Relaxed point defects in SrLaInS3Se (Pnma)

Each is one defect in a periodic cell, named by the atoms that it adds and removes. Nearby atoms may have rearranged, and its site needn't be the most stable one. Unless it was free, the lattice is the bulk crystal's, which may come from another functional.

Sr in place of one Se atom (In12La12S36Se11Sr13, charge +3, atomic moments summing to 0.6 μB), loosely relaxed in r2SCAN+rVV10:
84
Lattice="11.5768 0 0 0 12.2832 0 0 0 14.667" pbc="T T T"
Se 1.648 3.088 0.151
Se 1.642 7.161 0.18
Se 1.649 11.23 0.153
S 5.095 7.164 1.273
S 5.074 3.089 1.374
La 7.122 5.123 1.373
La 7.119 9.207 1.382
S 5.078 11.249 1.383
La 7.067 1.03 1.485
In 10.867 3.137 1.622
In 10.868 11.19 1.626
In 11.037 7.16 1.77
Sr 3.093 1.022 2.343
Sr 3.083 5.126 2.34
Sr 3.083 9.204 2.347
S 8.686 7.161 2.717
S 8.566 3.084 2.827
S 8.561 11.253 2.829
S 0.066 1.024 2.887
S 0.146 5.062 3.142
S 0.139 9.257 3.139
S 5.971 5.42 4.097
S 5.967 8.915 4.101
S 5.801 1.068 4.331
S 2.782 7.16 4.563
S 2.828 11.371 4.723
S 2.875 2.95 4.757
Sr 8.899 5.185 4.942
Sr 8.897 9.14 4.938
Sr 8.696 1.024 5.039
In 5.37 3.475 5.303
In 5.351 10.844 5.352
La 0.873 1.013 5.506
In 5.023 7.165 5.82
La 1.259 5.1 5.902
La 1.261 9.235 5.896
S 10.853 7.163 6.026
S 10.678 11.219 6.048
S 10.683 3.107 6.053
Sr 4.281 0.959 6.921
Se 7.256 2.963 7.248
Se 7.409 7.17 7.185
Se 7.337 11.411 7.304
Se 4.117 5.049 7.445
Se 4.082 9.221 7.489
S 1.317 1.021 8.327
S 0.691 5.149 8.685
S 0.675 9.183 8.683
La 10.229 7.166 8.799
La 10.348 11.24 8.848
La 10.37 3.088 8.852
In 6.403 5.109 9.015
In 6.401 9.227 9.01
In 6.734 1.011 9.359
Sr 2.684 7.168 9.699
Sr 2.531 3.178 9.906
Sr 2.511 11.145 9.918
S 8.733 5.039 10.105
S 8.728 9.283 10.111
S 8.981 1.032 10.303
S 5.504 2.985 10.308
S 5.485 11.335 10.313
S 5.665 7.164 10.397
S 11.512 3.054 11.57
S 11.44 7.164 11.58
S 11.503 11.273 11.572
S 2.964 1.022 11.932
S 2.991 5.161 11.927
S 2.988 9.163 11.932
Sr 8.491 7.166 12.292
Sr 8.587 3.085 12.438
Sr 8.584 11.246 12.436
In 0.658 5.138 13.008
In 0.654 9.186 13.01
In 0.672 1.017 13.086
La 4.506 3.06 13.244
La 4.559 7.164 13.19
La 4.504 11.268 13.247
S 6.518 1.023 13.335
S 6.529 5.077 13.262
S 6.526 9.252 13.267
Se 9.896 1.026 14.507
Se 9.944 5.115 14.524
Se 9.941 9.221 14.526

Sr in place of one Se atom (In12La12S36Se11Sr13, charge -1, atomic moments summing to 0.6 μB), loosely relaxed in r2SCAN+rVV10:
84
Lattice="11.5768 0 0 0 12.2832 0 0 0 14.667" pbc="T T T"
Se 1.648 3.094 0.112
Se 1.671 11.236 0.139
Se 1.656 7.168 0.166
S 5.066 3.133 1.321
S 5.068 7.181 1.303
La 7.117 5.132 1.418
S 5.07 11.267 1.369
La 7.074 1.052 1.518
La 7.075 9.232 1.499
In 10.865 3.157 1.59
In 10.872 11.198 1.594
In 11.03 7.193 1.731
Sr 3.08 5.135 2.341
Sr 3.139 1.042 2.357
Sr 3.121 9.25 2.419
S 8.689 7.175 2.716
S 0.101 1.04 2.778
S 8.606 3.087 2.838
S 8.605 11.284 2.843
S 0.136 5.11 3.093
S 0.15 9.257 3.109
S 5.972 5.455 4.078
S 5.87 1.155 4.186
S 5.923 9.057 4.201
S 2.795 7.159 4.55
S 2.783 3.037 4.566
S 2.743 11.374 4.644
Sr 8.923 5.2 4.966
Sr 8.911 9.147 4.969
Sr 8.594 1 5.188
La 0.855 1.034 5.413
In 5.523 3.475 5.371
In 5.067 7.194 5.784
In 5.393 10.923 5.833
La 1.304 5.089 5.899
La 1.305 9.259 5.9
S 10.757 3.129 5.971
S 10.883 7.175 6.013
S 10.765 11.234 5.977
Sr 3.993 1.192 6.635
Se 7.651 3.329 7.172
Se 7.385 7.081 7.252
Se 7.832 10.809 7.316
Se 4.04 4.986 7.508
Se 4.008 8.983 7.589
S 1.283 1.021 8.307
S 0.671 5.13 8.686
S 0.703 9.183 8.698
La 10.296 3.071 8.79
La 10.23 7.174 8.788
La 10.361 11.243 8.83
In 6.285 0.923 8.958
In 6.419 5.069 9.046
In 6.477 9.161 9.096
Sr 2.671 7.123 9.714
Sr 2.685 11.136 9.815
Sr 2.622 3.176 9.855
S 8.732 1.011 10.041
S 8.788 5.095 10.16
S 8.826 9.195 10.245
S 5.624 3.145 10.518
S 5.682 7.122 10.456
S 5.641 11.098 10.554
S 11.485 3.028 11.535
S 11.455 7.155 11.586
S 11.509 11.284 11.563
S 2.977 1.004 11.893
S 2.955 5.16 11.941
S 2.95 9.16 11.926
Sr 8.46 3.033 12.273
Sr 8.509 7.149 12.344
Sr 8.468 11.28 12.303
In 0.657 1.019 13.042
In 0.626 5.108 12.982
In 0.632 9.203 13
La 4.52 3.076 13.195
La 4.548 7.171 13.209
La 4.517 11.235 13.232
S 6.535 5.121 13.338
S 6.488 1.017 13.373
S 6.546 9.198 13.392
Se 9.856 1.031 14.43
Se 9.913 5.095 14.492
Se 9.92 9.242 14.517

Sr in place of one La atom (In12La11S36Se12Sr13, charge -1), relaxed in r2SCAN+rVV10:
84
Lattice="11.5768 0 0 0 12.2832 0 0 0 14.667" pbc="T T T"
Se 1.657 3.07 0.116
Se 1.659 7.161 0.117
Se 1.659 11.256 0.117
S 5.069 3.067 1.319
S 5.062 7.165 1.322
S 5.068 11.262 1.32
La 7.075 1.022 1.479
La 7.07 5.12 1.48
La 7.07 9.212 1.479
In 10.932 3.057 1.68
In 10.935 7.162 1.683
In 10.934 11.267 1.681
Sr 3.085 5.114 2.335
Sr 3.084 9.214 2.335
Sr 3.077 1.023 2.377
S 8.603 3.076 2.805
S 8.612 7.167 2.811
S 8.605 11.253 2.805
S 0.106 1.02 3.054
S 0.124 5.115 3.074
S 0.124 9.21 3.075
S 5.941 1.023 4.243
S 5.922 5.128 4.244
S 5.922 9.201 4.241
S 2.849 3.098 4.508
S 2.807 7.165 4.522
S 2.849 11.231 4.509
Sr 8.915 1.023 5
Sr 8.866 5.119 5.018
Sr 8.865 9.21 5.02
In 5.139 3.067 5.64
In 5.134 7.164 5.648
In 5.14 11.263 5.637
Sr 1.288 1.025 5.86
La 1.272 5.084 5.853
La 1.27 9.244 5.856
S 10.815 3.112 6.01
S 10.863 7.163 5.996
S 10.816 11.219 6.008
Se 7.428 3.091 7.209
Se 7.448 7.166 7.21
Se 7.43 11.242 7.208
Se 4.168 1.022 7.481
Se 4.128 5.13 7.467
Se 4.127 9.196 7.467
S 0.709 1.024 8.713
S 0.725 5.12 8.666
S 0.725 9.209 8.669
La 10.304 3.059 8.792
La 10.297 7.166 8.795
La 10.304 11.27 8.79
In 6.411 1.021 9.015
In 6.432 5.114 9.016
In 6.431 9.217 9.014
Sr 2.705 3.06 9.643
Sr 2.717 7.165 9.64
Sr 2.702 11.27 9.644
S 8.732 1.022 10.135
S 8.762 5.118 10.147
S 8.761 9.212 10.148
S 5.669 3.079 10.442
S 5.676 7.166 10.432
S 5.667 11.248 10.443
S 11.448 3.08 11.581
S 11.454 7.168 11.576
S 11.447 11.249 11.579
S 2.967 1.021 11.85
S 2.967 5.12 11.84
S 2.965 9.209 11.84
Sr 8.487 3.067 12.33
Sr 8.494 7.165 12.337
Sr 8.485 11.264 12.331
In 0.635 1.021 12.969
In 0.642 5.117 12.979
In 0.641 9.216 12.982
La 4.492 3.071 13.188
La 4.502 7.165 13.185
La 4.493 11.256 13.191
S 6.492 1.024 13.344
S 6.505 5.116 13.345
S 6.506 9.212 13.344
Se 9.897 1.03 14.504
Se 9.913 5.121 14.539
Se 9.91 9.218 14.537

Sr in place of one In atom (In11La12S36Se12Sr13, charge -1), relaxed in r2SCAN+rVV10:
84
Lattice="11.5768 0 0 0 12.2832 0 0 0 14.667" pbc="T T T"
Se 9.736 1.023 0.001
Se 1.644 7.155 0.107
Se 1.723 3.214 0.227
Se 1.72 11.099 0.224
S 5.082 3.075 1.325
S 5.075 7.166 1.319
S 5.079 11.25 1.324
La 7.064 1.021 1.494
La 7.083 5.112 1.473
La 7.085 9.217 1.475
In 10.927 3.072 1.692
In 10.921 7.16 1.69
In 10.926 11.251 1.694
Sr 3.076 1.022 2.309
Sr 3.093 5.121 2.332
Sr 3.092 9.203 2.336
S 8.597 7.164 2.831
S 8.605 3.085 2.851
S 8.606 11.243 2.853
S 0.13 1.019 3.093
S 0.104 5.127 3.108
S 0.103 9.196 3.106
S 5.907 5.115 4.239
S 5.905 9.211 4.238
S 5.907 1.022 4.259
S 2.823 3.063 4.518
S 2.821 7.16 4.519
S 2.821 11.267 4.518
Sr 8.872 1.021 5.018
Sr 8.866 5.115 5.016
Sr 8.863 9.21 5.016
In 5.147 7.163 5.638
In 5.148 3.07 5.653
In 5.147 11.258 5.651
La 1.278 5.115 5.837
La 1.281 9.207 5.834
La 1.288 1.025 5.867
S 10.862 3.066 6.009
S 10.848 7.163 5.995
S 10.865 11.259 6.01
Se 7.452 3.064 7.198
Se 7.442 7.164 7.183
Se 7.449 11.266 7.2
Se 4.132 5.117 7.447
Se 4.133 9.21 7.448
Se 4.129 1.02 7.462
S 0.738 5.14 8.614
S 0.736 9.187 8.613
S 0.718 1.019 8.674
La 10.298 3.092 8.821
La 10.298 7.162 8.792
La 10.294 11.235 8.821
In 6.429 1.022 9.035
In 6.426 5.127 9.003
In 6.426 9.198 9.006
Sr 2.708 7.164 9.65
Sr 2.707 3.079 9.664
Sr 2.706 11.248 9.668
S 8.73 5.14 10.122
S 8.73 9.184 10.122
S 8.766 1.022 10.155
S 5.687 3.093 10.406
S 5.653 7.161 10.412
S 5.688 11.234 10.405
S 11.405 3.276 11.488
S 11.405 11.05 11.486
S 11.449 7.167 11.555
S 3.177 1.023 11.752
S 2.984 5.126 11.841
S 2.985 9.197 11.842
Sr 8.499 3.084 12.341
Sr 8.502 7.163 12.336
Sr 8.5 11.242 12.34
Sr 0.641 1.02 13.036
In 0.645 5.159 12.971
In 0.648 9.171 12.975
La 4.513 3.065 13.177
La 4.507 7.163 13.185
La 4.513 11.26 13.176
S 6.514 1.022 13.344
S 6.515 5.125 13.337
S 6.516 9.202 13.34
Se 9.903 5.131 14.559
Se 9.904 9.196 14.558

La in place of one S atom (In12La13S35Se12Sr12, charge +1), loosely relaxed in r2SCAN+rVV10:
84
Lattice="11.5768 0 0 0 12.2832 0 0 0 14.667" pbc="T T T"
Se 1.607 3.24 0.053
Se 1.595 7.165 0.146
Se 1.608 11.091 0.058
La 7.304 1.029 1.131
S 5.025 7.166 1.303
S 5.057 2.833 1.446
S 5.051 11.499 1.441
La 7.027 5.114 1.533
La 7.023 9.222 1.536
In 10.781 3.131 1.717
In 10.92 7.161 1.703
In 10.78 11.2 1.721
Sr 2.388 1.031 1.787
Sr 3.084 5.095 2.329
Sr 3.076 9.23 2.327
S 8.623 7.168 2.785
S 8.418 2.979 2.908
S 8.404 11.362 2.913
S 11.448 1.021 3.106
S 0.091 5.093 3.102
S 0.082 9.232 3.103
La 4.767 0.996 3.964
S 5.982 5.288 4.199
S 5.979 9.047 4.202
S 2.766 2.936 4.346
S 2.755 11.376 4.351
S 2.794 7.163 4.491
Sr 8.924 5.138 5.028
Sr 8.917 9.193 5.03
Sr 8.953 1.027 5.143
In 5.143 7.164 5.656
In 5.453 3.312 5.833
La 1.34 5.075 5.834
La 1.331 9.245 5.835
La 1.333 1.02 5.899
In 5.437 11.002 5.872
S 10.925 3.064 6.015
S 10.937 7.161 6.001
S 10.92 11.261 6.016
Se 7.494 7.185 7.265
Se 7.713 3.166 7.372
Se 4.206 5.152 7.442
Se 7.709 11.213 7.376
Se 4.065 1.026 7.511
Se 4.196 9.164 7.46
S 0.787 5.142 8.637
S 0.782 9.186 8.638
S 0.736 1.023 8.704
La 10.365 3.084 8.846
La 10.326 7.161 8.795
La 10.365 11.247 8.847
In 6.445 1.018 9.022
In 6.531 5.141 9.091
In 6.529 9.175 9.102
Sr 2.762 3.074 9.614
Sr 2.76 11.258 9.614
Sr 2.752 7.164 9.655
S 8.781 1.026 10.158
S 8.83 5.162 10.229
S 8.83 9.17 10.226
S 5.681 3.093 10.438
S 5.68 11.226 10.44
S 5.695 7.157 10.478
S 11.438 3.115 11.581
S 11.406 7.169 11.617
S 11.439 11.22 11.585
S 2.971 5.119 11.844
S 2.971 9.209 11.843
S 2.981 1.023 11.855
Sr 8.463 3.091 12.281
Sr 8.462 11.242 12.281
Sr 8.453 7.167 12.387
In 0.62 1.027 12.796
In 0.629 5.159 12.969
In 0.631 9.176 12.973
S 6.479 1.023 13.183
La 4.481 3.084 13.203
La 4.474 7.165 13.194
La 4.478 11.246 13.203
S 6.46 5.086 13.403
S 6.459 9.244 13.404
Se 9.986 1.032 14.466
Se 9.848 5.071 14.582
Se 9.846 9.278 14.584

La in place of one S atom (In12La13S35Se12Sr12, charge +3), loosely relaxed in r2SCAN+rVV10:
84
Lattice="11.5768 0 0 0 12.2832 0 0 0 14.667" pbc="T T T"
Se 1.85 3.269 0.057
Se 1.691 7.175 0.094
Se 1.78 11.096 0.078
In 0.69 1.069 0.401
S 5.186 3.062 1.231
S 5.134 7.168 1.246
S 5.176 11.274 1.227
La 7.175 1.028 1.363
La 7.145 5.138 1.365
La 7.141 9.196 1.363
In 10.948 7.17 1.604
In 10.803 10.886 1.79
In 10.793 3.454 1.911
Sr 3.256 5.121 2.359
Sr 3.242 9.219 2.351
Sr 3.452 1.031 2.475
S 0.184 1.064 2.822
S 8.671 7.166 2.756
S 8.601 11.274 2.831
S 8.564 3.067 2.868
S 0.3 5.262 3.104
S 0.275 9.106 3.086
S 5.942 5.191 4.075
S 5.947 9.146 4.07
S 5.918 1.024 4.243
S 2.88 7.174 4.503
S 2.92 3.033 4.581
S 2.917 11.312 4.578
Sr 8.845 5.17 5.015
Sr 8.858 9.177 4.992
Sr 8.778 1.025 5.089
In 5.328 3.228 5.497
In 5.326 11.104 5.495
In 5.196 7.169 5.581
La 1.223 1.032 5.714
S 10.888 3.068 5.849
La 1.342 5.132 5.844
La 1.335 9.218 5.83
S 10.886 11.28 5.847
S 10.894 7.173 5.918
Se 7.464 3.099 7.109
Se 7.417 7.172 7.088
Se 7.464 11.237 7.105
Se 4.189 5.07 7.359
Se 4.187 9.258 7.353
In 5.558 1.022 8.527
Se 0.962 1.019 8.646
S 0.771 5.146 8.56
S 0.771 9.178 8.552
La 10.264 3.146 8.66
La 10.329 7.161 8.675
La 10.261 11.18 8.654
In 6.415 5.128 8.969
In 6.413 9.194 8.964
Sr 2.877 3.237 9.579
Sr 2.722 7.163 9.607
Sr 2.883 11.09 9.569
S 8.732 5.177 9.967
S 8.728 9.145 9.959
S 9.23 1.019 10.186
S 5.638 7.162 10.348
S 5.778 3.07 10.354
S 5.774 11.251 10.353
S 11.321 3.574 11.343
S 11.308 10.725 11.333
S 11.409 7.143 11.502
S 3.1 1.021 11.665
La 0.299 1.005 11.815
S 3.027 5.136 11.818
S 3.021 9.194 11.82
Sr 8.426 3.121 12.114
Sr 8.414 11.198 12.1
Sr 8.458 7.167 12.162
In 0.719 5.264 12.915
In 0.711 9.031 12.895
La 4.607 3.047 13.058
La 4.558 7.163 13.13
La 4.593 11.284 13.059
S 6.619 1.018 13.267
S 6.571 5.137 13.262
S 6.556 9.196 13.261
Se 9.85 0.995 14.205
Se 9.979 9.199 14.509
Se 10.004 5.06 14.551

La in place of one S atom (In12La13S35Se12Sr12, charge +5), relaxed in r2SCAN+rVV10:
84
Lattice="11.5768 0 0 0 12.2832 0 0 0 14.667" pbc="T T T"
Se 1.783 3.204 0.049
Se 1.814 11.09 0.042
Se 1.668 7.158 0.092
In 0.656 0.994 0.51
S 5.167 3.06 1.258
S 5.12 7.165 1.262
S 5.171 11.273 1.256
La 7.162 1.026 1.365
La 7.127 5.143 1.361
La 7.124 9.19 1.366
In 10.954 7.165 1.612
In 10.759 3.464 1.836
In 10.745 10.861 1.884
Sr 3.221 5.113 2.352
Sr 3.228 9.217 2.355
Sr 3.445 1.022 2.497
S 8.674 7.167 2.744
S 0.108 1.008 2.889
S 8.555 3.074 2.851
S 8.535 11.258 2.871
S 0.266 5.231 3.102
S 0.273 9.087 3.112
S 5.964 5.201 4.099
S 5.962 9.126 4.103
S 5.905 1.025 4.264
S 2.872 7.166 4.51
S 2.89 3.016 4.601
S 2.896 11.313 4.609
Sr 8.794 1.027 5.048
Sr 8.869 5.178 4.983
Sr 8.865 9.147 4.99
In 5.3 3.244 5.451
In 5.304 11.085 5.455
In 5.169 7.163 5.606
La 1.163 1.022 5.695
La 1.334 5.133 5.841
La 1.334 9.198 5.85
S 10.851 3.079 5.873
S 10.887 7.163 5.937
S 10.847 11.25 5.874
Se 7.42 7.165 7.099
Se 7.388 2.978 7.171
Se 7.383 11.361 7.174
Se 4.202 5.043 7.376
Se 4.202 9.278 7.383
S 0.762 5.162 8.564
S 0.762 9.169 8.571
Se 0.966 1.027 8.66
La 10.297 3.172 8.662
La 10.31 7.168 8.692
La 10.303 11.158 8.667
In 6.423 5.163 8.951
In 6.421 9.166 8.959
In 6.748 1.023 9.128
Sr 2.826 3.265 9.618
Sr 2.713 7.165 9.632
Sr 2.821 11.07 9.623
S 8.723 5.146 9.976
S 8.724 9.187 9.981
S 9.078 1.024 10.169
S 5.731 3.031 10.314
S 5.729 11.299 10.314
S 5.637 7.162 10.363
S 11.343 3.539 11.324
S 11.353 10.814 11.33
S 11.393 7.176 11.502
S 3.162 1.025 11.662
S 3.02 5.124 11.845
S 3.023 9.202 11.842
La 0.435 1.039 11.967
Sr 8.472 3.163 12.205
Sr 8.432 7.165 12.162
Sr 8.479 11.172 12.212
In 0.692 5.288 12.903
In 0.696 9.06 12.91
La 4.591 3.041 13.119
La 4.595 11.288 13.115
La 4.542 7.165 13.151
S 6.624 1.026 13.256
S 6.54 5.123 13.252
S 6.545 9.205 13.252
Se 9.841 1.029 14.233
Se 9.974 5.106 14.51
Se 9.98 9.25 14.526

La in place of one S atom (In12La13S35Se12Sr12, charge +2, atomic moments summing to 0.6 μB), loosely relaxed in r2SCAN+rVV10:
84
Lattice="11.5768 0 0 0 12.2832 0 0 0 14.667" pbc="T T T"
Se 1.606 11.105 0.05
Se 1.61 3.234 0.06
Se 1.596 7.167 0.145
La 7.308 1.043 1.114
S 5.035 7.186 1.327
S 5.052 11.503 1.446
S 5.074 2.84 1.471
La 7.042 5.129 1.521
La 7.017 9.245 1.528
In 10.81 3.132 1.707
In 10.914 7.171 1.698
In 10.785 11.209 1.703
Sr 2.449 1.03 1.789
Sr 3.078 5.097 2.32
Sr 3.048 9.225 2.308
S 8.608 7.196 2.787
S 8.436 2.994 2.889
S 8.397 11.383 2.906
S 11.486 1.012 3.092
S 0.09 5.102 3.101
S 0.072 9.242 3.102
La 4.849 0.966 4.019
S 6.002 5.334 4.198
S 2.818 2.9 4.329
S 5.925 9.169 4.257
S 2.832 11.332 4.403
S 2.8 7.167 4.486
Sr 8.941 5.146 5.01
Sr 8.903 9.213 5.02
Sr 9.021 1.062 5.092
In 5.134 7.174 5.652
In 5.488 3.365 5.799
La 1.357 5.072 5.826
La 1.302 9.222 5.837
La 1.338 1.009 5.877
S 10.948 3.073 6.012
S 10.922 7.153 6
S 10.914 11.26 6.009
In 5.233 10.87 6.063
Se 7.614 11.314 7.238
Se 7.453 7.232 7.272
Se 4.146 0.876 7.382
Se 7.725 3.175 7.366
Se 4.205 5.117 7.444
Se 4.113 9.049 7.542
S 0.783 5.145 8.628
S 0.746 9.191 8.642
S 0.764 1.021 8.68
La 10.375 3.088 8.845
La 10.31 7.161 8.793
La 10.339 11.26 8.822
In 6.492 1.028 9.014
In 6.524 5.132 9.096
In 6.514 9.135 9.153
Sr 2.75 3.078 9.635
Sr 2.72 11.241 9.649
Sr 2.693 7.144 9.721
S 8.799 1.023 10.162
S 8.821 5.162 10.226
S 8.822 9.195 10.206
S 5.667 3.069 10.414
S 5.673 11.224 10.396
S 5.676 7.13 10.499
S 11.45 3.114 11.58
S 11.411 7.173 11.609
S 11.448 11.222 11.56
S 2.988 1.022 11.854
S 2.975 5.106 11.869
S 2.976 9.209 11.859
Sr 8.474 3.098 12.287
Sr 8.482 11.244 12.292
Sr 8.453 7.169 12.387
In 0.625 1.019 12.8
In 0.624 5.161 12.977
In 0.627 9.183 12.972
S 6.488 1.02 13.167
La 4.485 3.073 13.216
La 4.471 7.167 13.216
La 4.488 11.248 13.201
S 6.455 5.083 13.405
S 6.466 9.248 13.403
Se 9.995 1.037 14.462
Se 9.855 5.088 14.582
Se 9.846 9.281 14.582

La in place of one S atom (In12La13S35Se12Sr12, charge +6, atomic moments summing to 0.7 μB), relaxed in r2SCAN+rVV10:
84
Lattice="11.5768 0 0 0 12.2832 0 0 0 14.667" pbc="T T T"
Se 1.733 3.246 0.109
Se 1.694 7.154 0.128
Se 1.809 11.042 0.083
In 0.653 0.976 0.374
S 5.16 3.062 1.266
S 5.133 7.164 1.275
S 5.17 11.274 1.267
La 7.165 1.028 1.357
La 7.132 5.136 1.361
La 7.131 9.196 1.364
In 10.942 7.169 1.614
In 10.834 3.477 1.821
In 10.794 10.865 1.919
Sr 3.236 5.124 2.38
Sr 3.248 9.207 2.385
Sr 3.424 1.021 2.48
S 8.666 7.168 2.741
S 0.153 0.988 2.801
S 8.606 3.067 2.809
S 8.554 11.263 2.853
S 0.262 5.261 3.129
S 0.279 9.061 3.136
S 5.992 5.203 4.12
S 5.985 9.122 4.123
S 5.904 1.032 4.268
S 2.894 7.162 4.545
S 2.89 3.021 4.599
S 2.907 11.31 4.615
Sr 8.901 5.179 4.95
Sr 8.79 1.031 5.018
Sr 8.885 9.141 4.969
In 5.298 3.245 5.45
In 5.313 11.091 5.448
La 1.155 1.02 5.643
In 5.191 7.161 5.627
S 10.852 3.079 5.846
S 10.849 11.245 5.837
La 1.347 5.128 5.858
La 1.353 9.199 5.857
S 10.907 7.162 5.96
Se 7.45 7.163 7.137
Se 7.391 2.977 7.188
Se 7.392 11.368 7.184
Se 4.214 5.036 7.392
Se 4.218 9.279 7.396
Se 0.937 1.025 8.623
La 10.262 3.168 8.604
S 0.751 5.139 8.591
S 0.749 9.191 8.579
La 10.267 11.166 8.598
La 10.317 7.167 8.706
In 6.421 5.15 8.974
In 6.42 9.172 8.972
In 6.744 1.025 9.121
Sr 2.832 3.246 9.627
Sr 2.721 7.166 9.637
Sr 2.835 11.085 9.62
S 8.744 5.14 10.004
S 8.743 9.201 10.002
S 9.097 1.026 10.165
S 5.733 3.019 10.335
S 5.735 11.31 10.33
S 5.66 7.16 10.382
S 11.33 3.588 11.308
S 11.314 10.736 11.303
S 11.412 7.188 11.517
S 3.034 1.025 11.721
La 0.267 1.02 11.776
S 3.013 5.127 11.845
S 3.019 9.202 11.83
Sr 8.431 3.165 12.21
Sr 8.441 7.168 12.201
Sr 8.431 11.175 12.215
In 0.715 5.313 12.952
In 0.728 9.047 12.974
La 4.553 3.04 13.135
La 4.562 11.291 13.13
La 4.535 7.168 13.168
S 6.587 1.03 13.257
S 6.52 5.12 13.255
S 6.529 9.21 13.256
Se 9.831 1.028 14.138
Se 9.984 5.127 14.501
Se 10.002 9.267 14.538

La in place of one Se atom (In12La13S36Se11Sr12, charge +1), relaxed in r2SCAN+rVV10:
84
Lattice="11.5768 0 0 0 12.2832 0 0 0 14.667" pbc="T T T"
Se 1.659 11.242 0.144
Se 1.653 3.048 0.168
Se 1.62 7.173 0.218
S 5.084 3.055 1.298
S 5.056 7.148 1.337
La 7.157 1.036 1.359
La 7.121 9.161 1.378
S 5.089 11.224 1.366
La 7.025 5.101 1.577
In 10.891 11.214 1.645
In 10.949 3.137 1.656
In 10.995 7.138 1.774
Sr 3.123 1.059 2.31
Sr 3.067 9.194 2.339
Sr 3.085 5.11 2.368
S 8.653 3.065 2.778
S 8.653 7.161 2.771
S 8.525 11.241 2.832
S 0.084 0.975 2.956
S 0.132 9.265 3.142
S 0.124 5.113 3.151
S 5.945 1.235 3.975
S 5.945 8.837 4.034
S 2.676 3.099 4.439
S 5.86 4.969 4.374
In 5.792 11.176 4.402
S 2.782 7.195 4.537
S 3.13 11.358 4.79
Sr 8.792 1.095 5.02
Sr 8.91 5.134 4.971
Sr 8.918 9.172 4.969
La 1.129 1.068 5.572
In 5.051 6.965 5.734
La 1.301 5.118 5.899
La 1.293 9.242 5.923
S 10.845 3.061 6.045
S 10.855 7.176 6.03
S 10.797 11.277 6.026
In 4.91 2.913 6.051
Se 7.261 11.226 6.774
Se 7.753 3.487 7.3
Se 7.337 7.337 7.253
La 4.54 12.021 7.454
Se 4.015 5.265 7.628
Se 3.932 9.086 7.584
S 1.466 0.868 8.366
S 0.689 5.151 8.702
S 0.59 9.185 8.693
La 10.204 7.159 8.801
La 10.296 11.285 8.806
La 10.339 3.123 8.856
In 6.521 1.551 8.981
In 6.485 5.223 9.026
In 6.276 9.095 9.131
Sr 2.728 3.164 9.771
Sr 2.623 7.163 9.767
S 8.825 1.037 10.121
S 8.679 9.316 10.066
Sr 2.335 11.037 10.117
S 8.816 5.145 10.24
S 5.341 11.191 10.194
S 5.654 7.115 10.539
S 5.67 3.364 10.591
S 11.498 3.036 11.569
S 11.415 7.214 11.603
S 11.41 11.275 11.615
S 2.982 1.032 11.92
S 2.92 5.144 11.964
S 2.953 9.101 12.059
Sr 8.487 7.186 12.343
Sr 8.509 11.287 12.332
Sr 8.505 3.091 12.354
In 0.585 5.136 12.977
In 0.668 1.05 13.058
In 0.618 9.178 13.086
La 4.522 3.093 13.22
La 4.512 11.249 13.199
S 6.488 0.998 13.255
La 4.542 7.114 13.264
S 6.505 9.243 13.28
S 6.576 5.134 13.461
Se 9.897 1.006 14.486
Se 9.956 5.11 14.535
Se 9.9 9.257 14.555

La in place of one Se atom (In12La13S36Se11Sr12, charge +3), loosely relaxed in r2SCAN+rVV10:
84
Lattice="11.5768 0 0 0 12.2832 0 0 0 14.667" pbc="T T T"
Se 1.614 3.076 0.145
Se 1.656 11.233 0.147
Se 1.6 7.161 0.178
S 5.033 7.134 1.231
S 5.05 3.06 1.381
La 7.144 9.109 1.362
La 7.09 1.083 1.478
La 7.051 5.114 1.465
S 5.089 11.243 1.495
In 10.876 11.2 1.636
In 10.863 3.142 1.655
In 11.03 7.124 1.777
Sr 3.005 1.052 2.296
Sr 2.997 9.154 2.324
Sr 3.058 5.132 2.357
S 8.715 7.119 2.715
S 0.004 1.006 2.926
S 8.568 3.086 2.854
S 8.446 11.26 2.897
S 0.119 5.065 3.162
S 0.063 9.26 3.151
S 6.079 8.58 3.96
In 5.809 10.974 4.116
S 5.931 5.368 4.216
S 5.787 1.361 4.513
S 2.73 3.079 4.542
S 2.745 7.181 4.585
S 2.837 11.305 4.573
Sr 8.859 5.155 5.006
Sr 8.904 9.135 4.973
Sr 8.724 1.058 5.109
La 1.008 1.033 5.531
In 5.088 3.526 5.548
In 5.004 7.219 5.828
La 1.232 5.106 5.915
La 1.264 9.277 5.906
S 10.729 3.058 6.14
S 10.839 7.172 6.053
S 10.73 11.275 6.106
La 4.69 12.205 6.684
Se 7.39 7.24 7.261
Se 7.348 3.069 7.377
Se 7.465 11.45 7.385
Se 4.071 5.109 7.515
Se 4.082 9.234 7.513
S 2.284 0.92 7.992
S 0.659 5.126 8.716
S 0.633 9.208 8.7
La 10.225 7.177 8.83
La 10.192 3.192 8.903
La 10.19 11.177 8.884
In 6.424 5.122 9.072
In 6.378 9.205 9.082
In 6.725 1.104 9.368
Sr 2.628 7.178 9.727
Sr 2.651 3.136 9.803
Sr 2.491 11.14 9.946
S 8.729 5.136 10.233
S 8.694 9.239 10.21
S 5.477 11.349 10.314
S 8.989 1.038 10.363
S 5.614 7.147 10.43
S 5.601 3.067 10.479
S 11.505 3.026 11.529
S 11.429 7.18 11.598
S 11.476 11.291 11.571
S 2.958 1.022 11.944
S 2.954 5.131 11.914
S 2.98 9.167 11.961
Sr 8.498 7.168 12.394
Sr 8.542 3.088 12.474
Sr 8.55 11.255 12.475
In 0.621 5.11 12.974
In 0.64 9.198 13.011
In 0.65 1.037 13.068
La 4.525 7.132 13.18
La 4.482 3.073 13.262
S 6.522 5.086 13.347
S 6.479 9.252 13.281
La 4.484 11.264 13.255
S 6.484 1.001 13.378
Se 9.87 1.007 14.535
Se 9.931 5.081 14.52
Se 9.92 9.26 14.541
